Relaxed structures from a DFT study of the aqueous cleavage of the As-O bond of As(OH)2-OAs(OH)2 (a cluster model of the native oxide of a III-V compound of As) by H3PO4; 3 further explicit waters

They can include metastable forms and fragments. Learned potentials proposed many of the starting structures.

The reactants' complex (2 As, 13 H, 12 O and 1 P atoms, singlet), relaxed in B3LYP-D4 in a continuum of water:
28
pbc="F F F"
O 2.42 1.336 -0.945
As 1.072 0.889 -2.157
O 1.103 -0.887 -1.942
O -0.224 1.236 -0.927
As -0.57 2.79 0.01
O -0.078 2.119 1.645
O 0.963 3.679 -0.271
O -1.304 -3.13 -0.198
P -0.808 -2.009 0.814
O 0.676 -1.737 0.572
O -1.603 -0.68 0.378
O -1.222 -2.403 2.187
O -2.293 0.9 2.59
O -1.029 -2.414 -2.729
O 1.79 0.373 1.38
H 3.296 1.282 -1.366
H 1.015 -1.19 -0.991
H -0.888 1.734 2.083
H 1.727 3.068 -0.358
H -1.203 -2.901 -1.173
H 2.184 0.712 0.512
H -1.067 -0.028 -0.155
H -3.094 1.425 2.441
H -2.248 0.277 1.834
H -0.238 -1.833 -2.612
H -0.736 -3.134 -3.309
H 1.319 -0.521 1.117
H 1.04 1.047 1.57

The products' complex (2 As, 13 H, 12 O and 1 P atoms, singlet), relaxed in B3LYP-D4 in a continuum of water:
28
pbc="F F F"
O -1.986 -2.351 -2.085
As -2.838 -1.242 -0.969
O -1.772 -1.386 0.49
O -2.068 0.344 -1.56
As 1.944 -0.589 0.834
O 0.873 -1.917 0.267
O 1.454 -0.843 2.524
O 0.754 0.842 0.387
P -0.343 1.676 1.137
O -1.218 2.282 -0.023
O 0.189 2.737 2.028
O -1.245 0.68 1.954
O 0.696 -1.837 -2.405
O 1.894 1.488 3.85
O 1.089 0.847 -2.436
H -1.02 -2.15 -2.203
H -0.819 -1.619 0.316
H 0.951 -2.008 -0.723
H 1.704 -0.047 3.073
H 1.219 -2.31 -3.069
H -1.589 1.569 -0.639
H 1.34 2.041 3.251
H -2.599 0.7 -2.293
H 0.871 -0.868 -2.536
H 2.794 1.834 3.755
H -1.542 -0.133 1.424
H 0.339 1.282 -2.87
H 0.93 0.976 -1.478
